Relaxed surfaces of H2NMo4 (Pbam)

Miller indices refer to the conventional cell with roughly a = 4.7 Å, b = 10.2 Å, c = 3.0 Å. A slab's termination, or an adsorbate's site, needn't be the most stable one. Unless it was free, the lattice is the bulk crystal's, which may come from another functional.

A (111) slab (20 H, 40 Mo and 10 N atoms), relaxed in r2SCAN:
70
Lattice="5.5166 0 0 1.6066 10.6192 0 0 0 26.3519" pbc="T T F"
H 6.049 7.682 6.33
Mo 2.056 7.531 7.43
Mo 5.008 8.276 7.773
H 2.207 1.475 7.958
N 5.077 3.838 8.133
N 3.154 9.096 8.133
Mo 1.398 4.815 8.202
Mo 3.999 5.603 8.225
Mo 0.55 2.096 8.731
Mo 3.284 2.917 8.774
H 4.26 0.952 8.852
H 2.326 6.395 8.907
Mo 6.875 9.786 9.106
Mo 4.072 10.599 9.276
Mo 6.006 7.023 9.678
Mo 3.237 7.832 9.949
H 0.713 0.67 10.092
H 4.25 6.049 10.173
Mo 5.197 4.241 10.335
Mo 2.472 5.087 10.558
N 3.414 3.221 10.737
N 1.455 8.57 10.727
Mo 4.411 1.359 10.925
Mo 1.642 2.171 11.081
H 2.638 0.43 11.297
H 6.202 5.698 11.403
Mo 5.216 9.301 11.56
Mo 2.465 10.111 11.75
Mo 4.453 6.39 12.171
Mo 1.702 7.257 12.4
H 4.598 0.158 12.576
H 2.662 5.468 12.601
Mo 3.646 3.654 12.816
Mo 0.897 4.499 13.009
N 1.848 2.648 13.176
N 5.41 7.957 13.176
Mo 2.8 0.796 13.343
Mo 5.568 1.641 13.536
H 4.615 5.137 13.776
H 2.642 10.446 13.75
Mo 3.602 8.657 13.952
Mo 6.367 9.525 14.181
Mo 2.838 5.803 14.602
Mo 5.604 6.614 14.792
H 4.619 10.216 14.948
H 1.059 4.865 15.055
Mo 2.055 3.124 15.271
Mo 4.802 3.936 15.427
N 5.8 2.075 15.615
N 3.848 7.345 15.625
Mo 1.225 0.208 15.794
Mo 4.017 1.055 16.017
H 6.57 9.866 16.179
H 2.984 4.625 16.26
Mo 2.067 8.083 16.403
Mo 4.815 8.892 16.674
Mo 1.232 5.315 17.076
Mo 3.945 6.128 17.246
H 2.977 9.519 17.444
H 4.953 4.343 17.5
Mo 0.413 2.378 17.578
Mo 3.147 3.199 17.621
Mo 6.821 10.311 18.127
Mo 2.299 0.48 18.15
N 4.136 1.457 18.219
N 2.15 6.818 18.219
H 1.489 3.82 18.394
Mo 5.812 7.639 18.579
Mo 3.247 8.383 18.922
H 4.772 8.232 20.022

A (101) slab (20 H, 40 Mo and 10 N atoms), relaxed in r2SCAN:
70
Lattice="5.5166 0 0 0 10.3192 0 0 0 27.1124" pbc="T T F"
H 2.129 8.495 6.336
Mo 3.642 8.587 7.455
Mo 1.07 9.364 7.621
N 4.733 10.289 7.786
H 1.851 2.349 8.134
Mo 2.931 0.764 8.625
Mo 0.204 1.536 8.743
Mo 0.094 6.882 8.655
Mo 3.006 6.083 8.827
N 1.167 5.159 8.975
H 3.901 2.642 9.123
H 3.931 7.776 9.135
Mo 2.111 3.462 9.759
Mo 4.913 4.327 9.776
Mo 2.098 8.55 9.759
Mo 4.828 9.413 9.85
H 0.349 2.636 10.392
H 0.34 7.723 10.464
N 3.043 10.312 10.455
Mo 1.273 0.938 11.027
Mo 1.29 6.003 11.032
Mo 4.058 1.767 11.053
Mo 4.075 6.89 11.055
H 2.293 2.588 11.625
N 5.02 5.115 11.63
H 2.288 7.683 11.73
Mo 0.508 3.382 12.277
Mo 3.266 4.218 12.296
Mo 0.545 8.537 12.327
Mo 3.289 9.422 12.354
H 4.246 2.543 12.94
N 1.481 10.297 12.937
H 4.267 7.747 12.967
Mo 5.203 0.862 13.541
Mo 2.451 1.736 13.539
Mo 5.269 6.022 13.571
Mo 2.504 6.896 13.573
H 0.688 2.587 14.145
N 3.474 5.137 14.175
H 0.709 7.703 14.173
Mo 4.41 3.377 14.786
Mo 1.666 4.262 14.758
Mo 4.447 8.542 14.835
Mo 1.689 9.378 14.816
H 2.667 2.523 15.383
H 2.663 7.748 15.487
N 5.452 10.274 15.482
Mo 3.665 0.844 16.08
Mo 0.88 1.73 16.057
Mo 3.682 6.097 16.085
Mo 0.897 6.926 16.06
H 4.615 2.563 16.649
N 1.912 5.152 16.657
H 4.607 7.796 16.721
Mo 0.127 4.254 17.263
Mo 0.042 9.486 17.337
Mo 2.857 3.391 17.353
Mo 2.844 8.621 17.354
H 1.024 2.616 17.977
H 1.054 7.802 17.989
N 3.788 -0.001 18.137
Mo 1.949 0.923 18.286
Mo 4.751 6.696 18.369
Mo 4.862 1.723 18.458
Mo 2.024 5.924 18.487
H 3.104 7.509 18.978
N 0.222 5.129 19.326
Mo 3.885 4.205 19.492
Mo 1.313 3.427 19.658
H 2.826 3.336 20.776

A (100) slab (24 H, 48 Mo and 12 N atoms), relaxed in r2SCAN:
84
Lattice="2.9771 0 0 0 20.6383 0 0 0 28.5194" pbc="T T F"
H 0 7.844 7.36
N 1.489 5.172 7.458
H 0 13.058 7.526
H 0 17.915 7.556
Mo 0 4.418 8.381
Mo 1.489 6.991 8.416
Mo 0 9.4 8.523
Mo 1.489 1.722 8.556
Mo 1.489 12.338 8.611
Mo 0 14.684 8.578
Mo 1.489 17.033 8.581
Mo 0 19.595 8.564
H 0 2.736 9.394
N 1.489 10.436 9.511
H 0 7.69 9.591
N 1.489 20.592 9.555
H 0 17.9 9.703
Mo 0 6.065 10.703
Mo 1.489 8.601 10.708
Mo 0 0.867 10.76
Mo 1.489 3.355 10.776
Mo 0 11.225 10.777
Mo 1.489 13.697 10.789
Mo 1.489 18.844 10.774
Mo 0 16.344 10.859
H 0 2.551 11.873
N 1.489 5.162 11.873
H 0 7.777 11.903
H 0 12.856 11.893
N 1.489 15.45 11.999
H 0 18.057 12
Mo 0 4.259 13.037
Mo 1.489 6.931 13.025
Mo 1.489 1.746 13.073
Mo 0 9.446 13.077
Mo 1.489 12.084 13.14
Mo 1.489 17.225 13.149
Mo 0 19.733 13.106
Mo 0 14.57 13.156
H 0 2.594 14.208
H 0 7.733 14.226
N 1.489 0 14.26
N 1.489 10.319 14.26
H 0 12.905 14.293
H 0 18.045 14.311
Mo 0 0.905 15.413
Mo 1.489 3.413 15.37
Mo 0 6.068 15.363
Mo 1.489 8.555 15.379
Mo 0 11.192 15.442
Mo 1.489 18.892 15.446
Mo 1.489 13.707 15.494
Mo 0 16.379 15.482
H 0 2.582 16.52
N 1.489 5.189 16.52
H 0 7.782 16.627
H 0 12.861 16.616
N 1.489 15.477 16.646
H 0 18.087 16.647
Mo 1.489 1.795 17.745
Mo 0 4.295 17.66
Mo 1.489 6.942 17.73
Mo 0 9.413 17.742
Mo 1.489 17.283 17.744
Mo 1.489 12.038 17.812
Mo 0 14.574 17.816
Mo 0 19.771 17.759
H 0 2.738 18.816
H 0 12.948 18.928
N 1.489 0.046 18.964
N 1.489 10.203 19.009
H 0 17.903 19.125
Mo 1.489 3.605 19.939
Mo 0 5.954 19.942
Mo 1.489 8.3 19.909
Mo 0 1.043 19.955
Mo 0 11.238 19.997
Mo 1.489 18.916 19.964
Mo 1.489 13.648 20.103
Mo 0 16.221 20.138
H 0 2.724 20.963
H 0 7.581 20.993
N 1.489 15.467 21.061
H 0 12.794 21.159

A (010) slab (8 H, 16 Mo and 4 N atoms), relaxed in r2SCAN:
28
Lattice="2.9771 0 0 0 4.6443 0 0 0 35.1864" pbc="T T F"
H 0 4.565 7.384
Mo 1.489 3.602 8.247
Mo 0 1.058 9.037
N 1.489 2.312 9.806
Mo 0 3.486 10.736
Mo 1.489 1.199 11.597
H 0 0.008 12.425
H 0 2.329 12.481
Mo 1.489 3.506 13.245
Mo 0 1.162 14.119
N 1.489 0.002 15.015
Mo 0 3.484 15.911
Mo 1.489 1.147 16.774
H 0 0.002 17.608
H 0 2.324 17.579
Mo 1.489 3.469 18.413
Mo 0 1.162 19.276
N 1.489 2.324 20.171
Mo 0 3.484 21.067
Mo 1.489 1.184 21.941
H 0 0.007 22.705
H 0 2.331 22.762
Mo 1.489 3.521 23.589
Mo 0 1.164 24.451
N 1.489 4.635 25.38
Mo 0 3.38 26.15
Mo 1.489 1.28 26.939
H 0 2.243 27.802

A (121) slab (20 H, 40 Mo and 10 N atoms), relaxed in r2SCAN with the first 25 atoms held:
70
Lattice="5.5166 0 0 -2.3034 11.4722 0 0 0 25.8468" pbc="T T F"
Mo 4.888 2.469 10.846
Mo 0.977 8.205 10.845
Mo 0.19 5.401 10.887
Mo 1.765 11.146 10.869
H 2.301 0.145 11.804
H 3.913 5.851 11.793
N -0.803 8.734 11.799
Mo 0.506 0.596 12.71
Mo 2.145 6.323 12.729
Mo 1.325 3.528 12.752
Mo 2.933 9.263 12.753
N -0.455 2.451 12.926
H 0.351 5.332 12.935
H 1.952 11.041 12.918
Mo 3.281 1.374 13.1
Mo 4.1 4.305 13.142
Mo -0.63 7.11 13.099
Mo 0.158 10.051 13.123
H 2.306 4.756 14.048
N 3.107 7.639 14.053
H -1.609 10.522 14.059
Mo -0.281 2.432 15.007
Mo 0.539 5.228 14.983
Mo 1.326 8.168 15.007
Mo 2.113 10.973 14.965
H 3.723 8.891 7.197
N 2.34 11.042 7.477
H -0.106 2.488 7.553
H 1.917 1.692 8.181
N 2.801 4.722 8.226
Mo -0.466 8.325 8.368
Mo 0.651 11.452 8.357
Mo 3.782 2.902 8.499
Mo -0.859 5.629 8.483
Mo 0.163 0.83 8.569
Mo 2.617 9.423 8.598
Mo 1.013 3.68 8.671
Mo 1.757 6.456 8.683
N 0.703 9.753 9.436
H 3.905 1.202 9.529
H 0.121 6.965 9.575
Mo 2.111 1.697 10.495
Mo 2.92 4.648 10.465
Mo 3.752 7.441 10.48
Mo -1.035 10.359 10.51
H 0.35 0.68 10.624
N 1.139 3.56 10.655
H 1.975 6.444 10.676
N 3.457 1.351 15.202
H 4.258 4.211 15.169
H 0.325 9.924 15.186
Mo 3.271 6.014 15.339
Mo 1.679 0.272 15.38
Mo 2.464 3.219 15.378
Mo -1.436 8.892 15.416
H 0.615 3.621 16.345
H 2.22 9.35 16.32
N 1.532 6.519 16.576
Mo 4.432 4.335 17.123
Mo -0.383 6.993 17.129
Mo 3.579 1.245 17.184
Mo 0.579 9.956 17.167
Mo 3.162 10.766 17.343
Mo 0.766 2.061 17.477
Mo 1.825 4.65 17.462
Mo 2.665 7.944 17.524
N 1.784 0.221 17.621
H 4.593 2.571 18.21
H -1.341 7.605 18.605
H 1.441 3.29 18.713

A (130) slab (48 H, 96 Mo and 24 N atoms), relaxed in r2SCAN with the first 66 atoms held:
168
Lattice="8.9312 0 0 2.9771 17.3382 0 0 0 25.0172" pbc="T T F"
Mo 4.466 12.844 10.725
Mo 7.443 12.844 10.725
Mo 10.42 12.844 10.725
H 2.977 2.747 10.786
H 5.954 2.747 10.786
H 8.931 2.747 10.786
Mo 4.466 10.005 10.794
Mo 7.443 10.005 10.794
Mo 10.42 10.005 10.794
H 2.977 11.421 10.782
H 5.954 11.421 10.782
H 8.931 11.421 10.782
Mo 2.977 4.678 11.436
Mo 5.954 4.678 11.436
Mo 8.931 4.678 11.436
N 1.489 6.142 11.462
N 4.466 6.142 11.462
N 7.443 6.142 11.462
Mo 2.977 7.605 11.489
Mo 5.954 7.605 11.489
Mo 8.931 7.605 11.489
N 4.466 14.811 11.462
N 7.443 14.811 11.462
N 10.42 14.811 11.462
H 2.977 0.862 12.142
H 5.954 0.862 12.142
H 8.931 0.862 12.142
Mo 1.489 2.278 12.13
Mo 4.466 2.278 12.13
Mo 7.443 2.278 12.13
H 2.977 9.536 12.138
H 5.954 9.536 12.138
H 8.931 9.536 12.138
Mo 4.466 16.777 12.199
Mo 7.443 16.777 12.199
Mo 10.42 16.777 12.199
Mo 2.977 11.48 12.818
Mo 5.954 11.48 12.818
Mo 8.931 11.48 12.818
Mo 2.977 14.409 12.87
Mo 5.954 14.409 12.87
Mo 8.931 14.409 12.87
H 2.977 7.689 13.546
H 5.954 7.689 13.546
H 8.931 7.689 13.546
Mo 4.466 9.112 13.49
Mo 7.443 9.112 13.49
Mo 10.42 9.112 13.49
Mo 1.489 6.273 13.558
Mo 4.466 6.273 13.558
Mo 7.443 6.273 13.558
H 2.977 16.353 13.55
H 5.954 16.353 13.55
H 8.931 16.353 13.55
Mo 2.977 0.946 14.2
Mo 5.954 0.946 14.2
Mo 8.931 0.946 14.2
N 1.489 2.409 14.226
N 4.466 2.409 14.226
N 7.443 2.409 14.226
N 4.466 11.079 14.226
N 7.443 11.079 14.226
N 10.42 11.079 14.226
Mo 2.977 3.873 14.253
Mo 5.954 3.873 14.253
Mo 8.931 3.873 14.253
H 3.367 14.76 7.087
H 6.348 14.762 7.084
H 9.323 14.763 7.087
Mo 5.834 1.842 7.385
Mo 2.855 1.902 7.393
Mo 8.8 1.854 7.386
Mo 5.949 4.232 7.481
Mo 8.887 4.246 7.49
Mo 2.965 4.298 7.506
Mo 4.706 13.822 8.077
Mo 7.684 13.823 8.077
Mo 10.661 13.822 8.076
Mo 4.119 16.368 8.113
Mo 7.096 16.368 8.108
Mo 10.08 16.37 8.113
H 2.973 6.63 8.154
H 5.951 6.639 8.171
H 8.925 6.635 8.167
N 1.366 1.108 8.597
N 4.333 1.109 8.6
N 7.316 1.107 8.614
N 4.486 9.867 8.657
N 7.464 9.869 8.657
N 10.441 9.866 8.657
Mo 2.999 11.325 8.772
Mo 5.976 11.327 8.773
Mo 8.955 11.326 8.773
Mo 2.99 8.43 8.99
Mo 5.968 8.436 8.987
Mo 8.942 8.435 8.988
H 3.212 13.203 9.158
H 6.189 13.206 9.159
H 9.167 13.204 9.158
Mo 1.481 6.018 9.326
Mo 4.454 6.02 9.327
Mo 7.433 6.019 9.325
Mo 1.416 3.126 9.435
Mo 4.401 3.126 9.438
Mo 7.373 3.121 9.444
H 2.958 4.644 9.449
H 5.933 4.645 9.432
H 8.916 4.648 9.439
Mo 3.03 15.239 10.005
Mo 6.008 15.241 10.004
Mo 8.984 15.241 10.004
Mo 2.865 0.785 10.073
Mo 5.842 0.781 10.082
Mo 8.824 0.783 10.08
H 2.937 14.374 14.942
H 5.914 14.374 14.941
H 8.89 14.374 14.941
Mo 4.435 15.814 14.891
Mo 7.412 15.814 14.892
Mo 10.389 15.814 14.892
H 3.204 5.834 15.034
H 6.181 5.834 15.036
H 9.159 5.834 15.036
Mo 4.419 12.983 15.059
Mo 7.396 12.984 15.059
Mo 10.373 12.984 15.059
Mo 3.258 7.754 15.622
Mo 6.236 7.753 15.622
Mo 9.212 7.753 15.622
Mo 2.913 10.608 15.686
Mo 5.891 10.606 15.686
Mo 8.868 10.608 15.685
Mo 1.742 5.375 16.218
Mo 4.718 5.375 16.218
Mo 7.696 5.375 16.218
Mo 1.259 2.602 16.298
Mo 4.236 2.602 16.298
Mo 7.213 2.602 16.298
Mo 2.937 0.147 16.644
Mo 5.914 0.147 16.643
Mo 8.891 0.147 16.643
Mo 2.926 14.582 16.948
Mo 5.903 14.582 16.948
Mo 8.88 14.582 16.948
N 1.743 7.307 16.967
N 4.72 7.307 16.967
N 7.697 7.306 16.967
N 4.412 16.044 16.995
N 7.389 16.045 16.995
N 10.366 16.045 16.995
H 3.448 4.278 17.1
H 6.425 4.278 17.101
H 9.403 4.278 17.101
H 2.84 1.929 17.444
H 5.817 1.93 17.444
H 8.794 1.93 17.443
Mo 1.85 9.279 17.46
Mo 4.828 9.279 17.46
Mo 7.805 9.278 17.459
Mo 4.008 12.027 17.562
Mo 6.985 12.028 17.561
Mo 9.961 12.027 17.562
H 2.575 13.155 18.173
H 5.552 13.155 18.173
H 8.529 13.156 18.174
H 2.372 10.958 18.459
H 5.35 10.958 18.459
H 8.327 10.958 18.458

A (121) slab (40 H, 80 Mo and 20 N atoms), relaxed in r2SCAN:
140
Lattice="11.0332 0 0 3.2132 11.4722 0 0 0 25.863" pbc="T T F"
H 0.99 3.526 7.157
H 5.725 0.588 7.341
H 6.666 3.679 7.252
H 11.698 11.306 7.281
N 2.557 1.501 7.425
H 3.371 4.565 7.576
H 4.848 10.113 7.614
N 7.549 7.829 8.244
Mo 4.225 1.136 8.268
Mo 5.21 4.168 8.341
N 13.035 7.92 8.266
Mo 9.781 0.905 8.368
Mo 10.836 4.28 8.365
Mo 12.022 9.757 8.443
Mo 2.208 3.196 8.536
Mo 5.703 6.92 8.503
Mo 11.198 6.98 8.517
Mo 6.543 9.648 8.522
Mo 7.033 0.278 8.623
Mo 1.473 0.407 8.632
Mo 7.7 3.309 8.741
Mo 8.618 6.127 8.717
Mo 3.024 6.15 8.653
Mo 3.819 8.895 8.696
Mo 9.327 8.864 8.714
N 9.614 2.749 9.252
N 4.109 2.782 9.429
H 4.685 5.573 9.516
H 6.499 11.383 9.477
H 10.249 5.609 9.615
H 11.938 11.356 9.6
Mo 8.253 10.906 10.436
Mo 5.862 2.236 10.489
Mo 11.363 2.216 10.472
Mo 6.604 5.108 10.452
Mo 12.112 5.127 10.49
Mo 7.428 7.934 10.485
Mo 12.936 7.936 10.536
Mo 13.745 10.899 10.465
H 6.794 0.459 10.604
H 1.271 0.426 10.691
H 2.843 6.15 10.677
H 8.367 6.12 10.714
N 3.695 9.015 10.677
N 9.217 9.031 10.686
Mo 8.613 1.449 10.816
Mo 3.07 1.455 10.823
Mo 9.369 4.328 10.826
Mo 3.802 4.36 10.812
Mo 5.469 10.141 10.779
Mo 11.005 10.124 10.803
Mo 4.631 7.153 10.887
Mo 10.161 7.16 10.929
H 4.838 0.957 11.81
H 10.368 0.969 11.825
N 11.142 3.839 11.794
N 5.613 3.855 11.804
H 6.423 6.721 11.834
H 11.941 6.715 11.852
Mo 1.122 0.504 12.693
Mo 6.633 0.497 12.684
Mo 1.9 3.309 12.746
Mo 7.404 3.313 12.728
H 8.399 1.556 12.849
Mo 2.683 6.234 12.76
Mo 8.181 6.242 12.76
Mo 3.473 9.052 12.808
Mo 8.984 9.05 12.793
H 2.88 1.541 12.878
N 5.275 10.117 12.932
N 10.791 10.117 12.932
H 4.456 7.22 12.985
H 9.97 7.205 13.014
Mo 4.653 2.527 13.103
Mo 10.189 2.519 13.103
Mo 10.965 5.448 13.135
Mo 5.436 5.452 13.117
Mo 7.076 11.181 13.055
Mo 12.599 11.183 13.07
Mo 6.214 8.257 13.17
Mo 11.736 8.265 13.179
H 0.913 2.04 14.029
H 6.428 2.046 14.011
H 8.001 7.792 14.038
N 1.724 4.906 14.059
N 7.227 4.922 14.069
H 2.498 7.804 14.053
Mo 8.209 1.601 14.934
Mo 2.705 1.608 14.976
Mo 9 4.433 15.037
Mo 4.266 7.306 15.04
Mo 9.757 7.313 15.047
H 10.002 2.641 15.149
Mo 3.534 4.401 15.051
Mo 5.08 10.092 15.084
Mo 10.577 10.109 15.06
H 4.493 2.611 15.186
H 6.065 8.335 15.172
N 6.854 11.218 15.186
N 12.365 11.202 15.177
Mo 5.433 0.825 15.327
H 11.575 8.302 15.259
Mo 10.942 0.827 15.378
Mo 6.258 3.635 15.373
Mo 11.766 3.653 15.411
Mo 7.006 6.545 15.391
Mo 12.508 6.525 15.374
Mo 7.838 9.334 15.399
Mo 13.33 9.327 15.427
H 8.121 3.152 16.248
H 2.651 3.188 16.347
H 9.645 8.877 16.263
N 3.228 5.979 16.434
H 4.05 8.85 16.386
N 8.756 6.012 16.611
Mo 9.752 2.634 17.146
Mo 10.669 5.452 17.122
Mo 12.256 11.369 17.149
Mo 4.312 2.611 17.21
Mo 5.863 8.354 17.231
Mo 11.337 8.483 17.24
Mo 6.731 11.339 17.167
Mo 7.172 1.781 17.346
Mo 5.128 5.565 17.327
Mo 4.006 10.585 17.341
Mo 1.633 1.841 17.36
Mo 9.561 10.476 17.42
Mo 7.534 4.481 17.498
Mo 2.126 4.593 17.522
Mo 8.588 7.856 17.495
N 5.334 0.841 17.597
N 10.82 0.932 17.619
Mo 3.112 7.625 17.595
H 5.702 10.12 18.249
H 3.965 4.196 18.287
N 4.779 7.26 18.438
H 12.645 8.173 18.522
H 11.703 5.082 18.611
H 9.885 8.927 18.582
H 6.346 5.235 18.706

A (140) slab (40 H, 80 Mo and 20 N atoms), relaxed in r2SCAN with the first 56 atoms held:
140
Lattice="5.9542 0 0 2.9771 21.2509 0 0 0 24.9608" pbc="T T F"
H 2.977 1.733 10.905
H 5.954 1.733 10.905
H 2.977 12.349 10.874
H 5.954 12.349 10.874
N 4.466 17.666 10.89
N 7.443 17.666 10.89
Mo 2.977 3.563 11.8
Mo 5.954 3.563 11.8
Mo 2.977 14.187 11.801
Mo 5.954 14.187 11.801
Mo 1.489 8.928 11.857
Mo 4.466 8.928 11.857
Mo 4.466 19.52 11.876
Mo 7.443 19.52 11.876
N 1.489 5.011 12.017
N 4.466 5.011 12.017
H 2.977 10.334 12.03
H 5.954 10.334 12.03
H 2.977 20.938 12.005
H 5.954 20.938 12.005
Mo 1.489 1.093 12.177
Mo 4.466 1.093 12.177
Mo 2.977 6.459 12.234
Mo 5.954 6.459 12.234
Mo 4.466 11.752 12.159
Mo 7.443 11.752 12.159
Mo 2.977 17.085 12.233
Mo 5.954 17.085 12.233
H 2.977 8.289 13.129
H 5.954 8.289 13.129
N 4.466 13.606 13.145
N 7.443 13.606 13.145
H 2.977 18.924 13.16
H 5.954 18.924 13.16
Mo 1.489 4.868 14.113
Mo 4.466 4.868 14.113
Mo 2.977 10.127 14.056
Mo 5.954 10.127 14.056
Mo 4.466 15.46 14.131
Mo 7.443 15.46 14.131
Mo 2.977 20.754 14.056
Mo 5.954 20.754 14.056
N 1.489 0.951 14.272
N 4.466 0.951 14.272
H 2.977 6.274 14.285
H 5.954 6.274 14.285
H 2.977 16.878 14.26
H 5.954 16.878 14.26
Mo 1.489 7.692 14.414
Mo 4.466 7.692 14.414
Mo 4.466 18.284 14.432
Mo 7.443 18.284 14.432
Mo 2.977 2.399 14.489
Mo 5.954 2.399 14.489
Mo 2.977 13.025 14.489
Mo 5.954 13.025 14.489
H 2.617 16.077 6.647
H 5.434 18.214 6.599
H 8.404 18.22 6.596
H 5.761 8.223 6.701
H 5.591 16.077 6.657
H 2.941 7.959 6.872
Mo 4.629 6.631 7.408
Mo 4.074 17.101 7.439
Mo 7.055 17.103 7.44
Mo 3.133 1.394 7.452
Mo 6.097 1.424 7.47
Mo 1.566 6.238 7.534
N 4.397 13.084 7.482
N 7.378 13.088 7.481
Mo 2.925 11.622 7.635
Mo 5.904 11.617 7.641
Mo 1.41 9.066 7.685
Mo 4.376 9.19 7.714
Mo 2.909 14.541 7.733
Mo 5.884 14.537 7.732
Mo 3.021 3.942 7.777
Mo 5.841 3.984 7.766
Mo 4.844 19.685 7.755
Mo 7.808 19.681 7.757
H 3.245 5.849 8.445
N 1.631 0.395 8.471
N 4.618 0.402 8.482
H 5.956 5.817 8.552
Mo 2.887 18.338 9.506
Mo 5.863 18.332 9.505
Mo 1.546 2.322 9.575
Mo 4.524 2.31 9.601
Mo 2.962 7.602 9.599
Mo 5.929 7.595 9.592
Mo 4.426 13.059 9.6
Mo 7.406 13.061 9.604
H 2.986 3.788 9.724
H 5.999 3.773 9.704
N 1.461 9.06 9.702
N 4.435 9.082 9.731
H 2.934 14.488 9.742
H 5.91 14.488 9.739
Mo 4.416 15.878 9.826
Mo 7.393 15.878 9.825
Mo 1.503 5.175 9.891
Mo 4.484 5.17 9.921
Mo 2.947 10.552 9.916
Mo 5.934 10.554 9.912
Mo 3.091 21.157 9.944
Mo 6.059 21.166 9.946
H 2.978 4.239 15.425
H 5.956 4.162 15.436
N 1.412 9.579 15.436
N 4.484 9.591 15.408
Mo 3.009 16.691 16.227
Mo 5.967 16.681 16.238
Mo 1.486 0.728 16.299
Mo 4.472 0.726 16.299
Mo 5.958 6.038 16.376
Mo 2.981 6.077 16.396
Mo 4.279 11.546 16.406
Mo 7.282 11.551 16.37
Mo 2.998 19.592 16.422
Mo 5.978 19.576 16.427
N 4.493 18.13 16.546
Mo 1.516 3.637 16.586
Mo 4.445 3.641 16.584
Mo 5.894 8.766 16.554
Mo 2.949 9.185 16.616
Mo 7.817 14.095 16.594
Mo 4.472 14.363 16.565
N 7.472 18.151 16.575
H 5.835 10.637 17.341
H 6.196 15.125 17.295
H 0.008 0.031 17.406
H 2.984 0.026 17.395
N 1.503 5.398 17.433
N 4.465 5.404 17.435
H 1.48 2.033 17.55
H 4.462 2.034 17.546
H 2.907 10.796 17.589
H 3.105 15.267 17.617
H 4.484 12.823 17.676
H 7.159 12.751 17.744
